Relaxed surfaces of LiAu (Pm-3m)

Miller indices refer to the conventional cell with roughly a = 3.1 Å. A slab's termination, or an adsorbate's site, needn't be the most stable one. Unless it was free, the lattice is the bulk crystal's, which may come from another functional.

A (110) slab (4 Au and 4 Li atoms), relaxed in RPBE:
8
Lattice="3.1779 0 0 0 4.4942 0 0 0 20.9613" pbc="T T F"
Li 1.589 2.247 7.03
Au 0 0 7.192
Au 0 2.247 9.341
Li 1.589 0 9.356
Au 0 0 11.62
Li 1.589 2.247 11.605
Au 0 2.247 13.769
Li 1.589 0 13.932

A (110) slab with H added as an adsorbate (8 Au, 1 H and 8 Li atoms), relaxed in RPBE with the first 8 atoms held:
17
Lattice="3.1779 4.4942 0 -3.1779 4.4942 0 0 0 20.9613" pbc="T T F"
Li -1.589 2.247 5.78
Li 1.589 2.247 5.78
Au 0 0 5.942
Au 0 4.494 5.942
Au 0 2.247 8.091
Li -1.589 4.494 8.106
Li 1.589 4.494 8.106
Au 0 6.741 8.091
Li 1.589 2.247 10.298
Au 0 0 10.364
Li -1.589 2.247 10.394
Au 0 4.494 10.364
Au 0.222 2.247 12.63
Au -0.222 6.741 12.63
Li -1.589 4.346 12.667
Li 1.589 4.642 12.667
H -1.589 2.247 12.929

A (110) slab with H added as an adsorbate (8 Au, 1 H and 8 Li atoms), relaxed in RPBE with the first 8 atoms held:
17
Lattice="3.1779 4.4942 0 -3.1779 4.4942 0 0 0 20.9613" pbc="T T F"
Li -1.589 2.247 5.78
Li 1.589 2.247 5.78
Au 0 0 5.942
Au 0 4.494 5.942
Au 0 2.247 8.091
Li -1.589 4.494 8.106
Li 1.589 4.494 8.106
Au 0 6.741 8.091
Li -1.603 2.552 10.282
Li 1.603 2.552 10.282
Au 0 4.825 10.349
Au 0 0.272 10.507
Au 0 2.723 12.384
Au 0 7.359 12.526
Li -1.491 5.078 12.781
Li 1.491 5.078 12.781
H 0 6.2 13.749

A (110) slab with S added as an adsorbate (8 Au, 8 Li and 1 S atoms), relaxed in RPBE with the first 8 atoms held:
17
Lattice="3.1779 4.4942 0 -3.1779 4.4942 0 0 0 20.9613" pbc="T T F"
Li -1.589 2.247 5.78
Li 1.589 2.247 5.78
Au 0 0 5.942
Au 0 4.494 5.942
Au 0 2.247 8.091
Li -1.589 4.494 8.106
Li 1.589 4.494 8.106
Au 0 6.741 8.091
Li -1.589 2.247 10.239
Au 0 0 10.385
Li 1.589 2.247 10.387
Au 0 4.494 10.385
Au -0.258 2.247 12.539
Au 0.258 6.741 12.539
Li 1.589 4.375 12.911
Li -1.589 4.613 12.911
S 1.589 2.247 14.068

A (110) slab with S added as an adsorbate (8 Au, 8 Li and 1 S atoms), relaxed in RPBE with the first 8 atoms held:
17
Lattice="3.1779 4.4942 0 -3.1779 4.4942 0 0 0 20.9613" pbc="T T F"
Li -1.589 2.247 5.78
Li 1.589 2.247 5.78
Au 0 0 5.942
Au 0 4.494 5.942
Au 0 2.247 8.091
Li -1.589 4.494 8.106
Li 1.589 4.494 8.106
Au 0 6.741 8.091
Au 0.002 0.292 10.331
Li -1.546 2.534 10.276
Li 1.544 2.535 10.283
Au -0.003 4.786 10.458
Au 0.005 7.129 12.294
Au -0.013 2.913 12.476
Li 1.632 4.902 13.11
Li -1.613 4.925 13.202
S -0.036 1.607 14.398
